Relaxed structures: I-42m Cu2CdSiTe4(001) on Pbcn Rh2S3(100)

1 cell of Cu2CdSiTe4(001) on 1 of Rh2S3(100), with [100] along [010]; the film is strained by +0.4% and −2.1% in the plane and +1.2% along its normal. The learned potential PET-MAD placed the film on the substrate, for up to three pairs of terminations. DFT then relaxed up to 6 Å on each side of the interface, with the rest of the substrate held and the rest of the film rigid, and the same atoms of each slab alone.

The interface (4 Cd, 8 Cu, 24 Rh, 36 S, 4 Si and 16 Te atoms), relaxed in r2SCAN+rVV10:
92
Lattice="5.9894 0 0 0 6.1446 0 0 0 60.48" pbc="T T F"
S 3.631 0.635 6.678
S 2.353 3.712 6.677
Rh 4.384 2.778 7.197
Rh 1.596 5.851 7.197
S 0.33 1.489 7.915
S 5.654 4.557 7.914
Rh 4.485 0.188 8.881
Rh 1.502 3.262 8.883
S 3.618 2.393 9.306
S 2.368 5.468 9.305
S 0.655 2.417 10.909
S 5.334 5.49 10.91
Rh 1.482 0.196 11.291
Rh 4.507 3.269 11.292
S 3.283 1.536 12.201
S 2.706 4.608 12.201
Rh 1.489 2.872 13.107
Rh 4.5 5.944 13.107
S 0.654 0.655 13.489
S 5.335 3.727 13.489
S 3.648 0.655 15.157
S 2.341 3.727 15.157
Rh 4.484 2.872 15.538
Rh 1.505 5.944 15.538
S 0.288 1.536 16.444
S 5.701 4.608 16.444
Rh 4.484 0.201 17.35
Rh 1.505 3.273 17.35
S 3.648 2.418 17.732
S 2.341 5.49 17.732
S 0.654 2.418 19.399
S 5.335 5.49 19.399
Rh 1.489 0.201 19.781
Rh 4.5 3.273 19.781
S 3.283 1.536 20.687
S 2.706 4.608 20.687
Rh 1.489 2.872 21.592
Rh 4.5 5.944 21.592
S 0.654 0.655 21.974
S 5.335 3.727 21.974
S 3.648 0.655 23.642
S 2.341 3.727 23.642
Rh 4.484 2.872 24.024
Rh 1.505 5.944 24.024
S 0.288 1.536 24.93
S 5.701 4.608 24.93
Rh 4.477 0.205 25.838
Rh 1.508 3.273 25.836
S 3.645 2.414 26.22
S 2.343 5.491 26.216
S 0.656 2.422 27.878
S 5.34 5.473 27.86
Rh 1.488 0.204 28.249
Rh 4.493 3.263 28.262
S 3.299 1.514 29.218
S 2.662 4.574 29.205
Rh 4.556 5.865 30.019
Rh 1.414 2.794 30.084
S 0.701 0.591 30.465
S 5.276 3.684 30.479
Cu 2.386 5.532 31.499
Te 4.395 0.563 32.699
Te 1.682 3.354 32.719
Cd 5.637 4.679 34.158
Si 2.773 1.673 34.285
Te 1.344 0.231 35.825
Te 4.152 3.075 35.901
Cu 2.789 4.769 37.224
Cu 5.784 1.694 37.252
Te 4.407 0.025 38.614
Te 1.182 3.357 38.615
Cd 2.79 1.686 40.223
Si 5.785 4.76 40.219
Te 1.169 0.027 41.827
Te 4.401 3.356 41.822
Cu 5.784 1.696 43.189
Cu 2.789 4.767 43.217
Te 4.177 0.284 44.58
Te 1.413 3.097 44.579
Si 2.791 1.688 46.184
Cd 5.785 4.758 46.188
Te 1.406 0.283 47.788
Te 4.164 3.1 47.792
Cu 5.784 1.694 49.183
Cu 2.789 4.769 49.155
Te 4.401 0.052 50.538
Te 1.18 3.335 50.539
Si 5.783 4.763 52.121
Cd 2.788 1.691 52.228
Cu 5.765 1.687 53.744
Te 4.267 3.579 53.77
Te 1.298 5.958 53.773

The strained slab of I-42m Cu2CdSiTe4(001) alone (4 Cd, 8 Cu, 4 Si and 16 Te atoms), relaxed in r2SCAN+rVV10:
32
Lattice="5.9894 0 0 0 6.1446 0 0 0 34.56" pbc="T T F"
Te 4.322 0.548 6.695
Te 1.3 2.947 6.696
Cu 2.81 4.821 6.704
Cd 5.8 4.816 8.264
Si 2.809 1.744 8.361
Te 1.423 0.311 9.943
Te 4.192 3.175 9.946
Cu 5.803 1.743 11.329
Cu 2.808 4.817 11.301
Te 4.426 0.073 12.691
Te 1.201 3.405 12.692
Cd 2.808 1.735 14.3
Si 5.804 4.809 14.296
Te 1.188 0.076 15.904
Te 4.42 3.404 15.899
Cu 5.802 1.745 17.266
Cu 2.808 4.815 17.294
Te 4.195 0.333 18.657
Te 1.431 3.145 18.656
Si 2.809 1.737 20.261
Cd 5.803 4.807 20.265
Te 1.425 0.332 21.865
Te 4.182 3.148 21.869
Cu 2.808 4.817 23.232
Cu 5.803 1.743 23.26
Te 4.42 0.101 24.616
Te 1.198 3.384 24.616
Si 5.802 4.811 26.198
Cd 2.807 1.739 26.305
Cu 5.784 1.736 27.821
Te 4.286 3.627 27.847
Te 1.316 6.006 27.85
